Relaxed crystal structures

PdAl2S4 (P42/mcm), relaxed in r2SCAN+rVV10:
{"group": "P4_2/mcm", "cell": {"a": 5.028, "c": 11.649}, "sites": [["Pd", "2a", 0, 0, 0], ["Al", "4e", 0, 0.5, 0.25], ["S", "8o", 0.2557, 0.2557, 0.1317]]}

PdIn2S4 (I4/m), relaxed in r2SCAN:
{"group": "I4/m", "cell": {"a": 6.958, "c": 6.824}, "sites": [["Pd", "2a", 0, 0, 0], ["In", "4d", 0, 0.5, 0.25], ["S", "8h", 0.2939, 0.1672, 0]]}
